Relaxed point defects in BaCaSi4Sr8Se8 (R-3m)

Each is one defect in a periodic cell, named by the atoms that it adds and removes. Nearby atoms may have rearranged, and its site needn't be the most stable one. Unless it was free, the lattice is the bulk crystal's, which may come from another functional.

One Se vacancy (Ba4Ca4Se31Si16Sr32), relaxed in r2SCAN:
87
Lattice="8.6178 0 0 -4.3089 7.4632 0 17.2356 -9.951 39.0814" pbc="T T T"
Si 2.155 1.244 2.212
Si 6.463 1.244 2.212
Si 0 4.975 2.215
Si 4.309 4.975 2.212
Si 0 2.487 2.894
Si 4.309 2.488 2.899
Si -2.155 6.22 2.894
Si 2.155 6.22 2.894
Sr 4.309 0 4.971
Sr 8.618 0 4.969
Sr 2.154 3.732 4.971
Sr 6.463 3.732 4.971
Se 2.154 1.244 6.815
Se 6.464 1.244 6.815
Se 0 4.975 6.816
Se 4.309 4.976 6.815
Sr 6.464 -1.244 8.645
Sr 10.772 -1.244 8.645
Sr 4.309 2.488 8.645
Sr 8.618 2.488 8.645
Se 4.309 0 10.502
Se 8.618 0 10.502
Se 2.155 3.732 10.502
Se 6.463 3.732 10.502
Sr 8.618 -2.488 12.332
Sr 12.927 -2.488 12.332
Sr 6.463 1.244 12.332
Sr 10.772 1.244 12.332
Se 6.463 -1.244 14.19
Se 10.772 -1.244 14.19
Se 4.309 2.488 14.19
Se 8.618 2.488 14.19
Sr 10.772 -3.732 16.021
Sr 15.081 -3.732 16.021
Sr 8.618 0 16.021
Sr 12.927 0 16.021
Se 8.618 -2.488 17.885
Se 12.927 -2.488 17.885
Se 6.463 1.244 17.885
Se 10.772 1.244 17.885
Ca 6.463 -1.244 19.537
Ca 10.772 -1.244 19.537
Ca 4.309 2.488 19.537
Ca 8.618 2.488 19.537
Se 10.772 -3.732 21.217
Se 15.082 -3.732 21.217
Se 8.618 0 21.217
Se 12.927 0 21.217
Sr 8.618 -2.487 23.053
Sr 12.927 -2.488 23.053
Sr 6.464 1.244 23.053
Sr 10.772 1.244 23.053
Se 12.927 -4.974 24.911
Se 17.236 -4.975 24.912
Se 10.774 -1.245 24.911
Se 15.079 -1.245 24.911
Sr 10.769 -3.733 26.741
Sr 15.084 -3.733 26.741
Sr 8.618 0 26.74
Sr 12.927 0.004 26.741
Se 15.07 -6.226 28.602
Se 19.402 -6.226 28.602
Se 12.927 -2.488 28.595
Se 17.236 -2.474 28.602
Sr 12.927 -4.95 30.426
Sr 17.236 -4.975 30.438
Sr 10.794 -1.257 30.426
Sr 15.059 -1.257 30.426
Se 17.236 -7.459 32.246
Se 15.085 -3.734 32.246
Se 19.386 -3.734 32.246
Sr 12.927 -2.488 34.127
Sr 15.116 -6.199 34.163
Sr 19.356 -6.199 34.163
Sr 17.236 -2.528 34.163
Si 19.399 -8.702 36.147
Si 23.69 -8.702 36.147
Si 21.544 -4.986 36.147
Si 17.236 -4.975 36.193
Si 17.236 -7.463 36.819
Si 21.544 -7.463 36.842
Si 15.081 -3.732 36.819
Si 19.39 -3.732 36.819
Ba 15.081 -6.219 39.056
Ba 19.39 -6.219 39.056
Ba 12.927 -2.488 39.064
Ba 17.236 -2.488 39.056
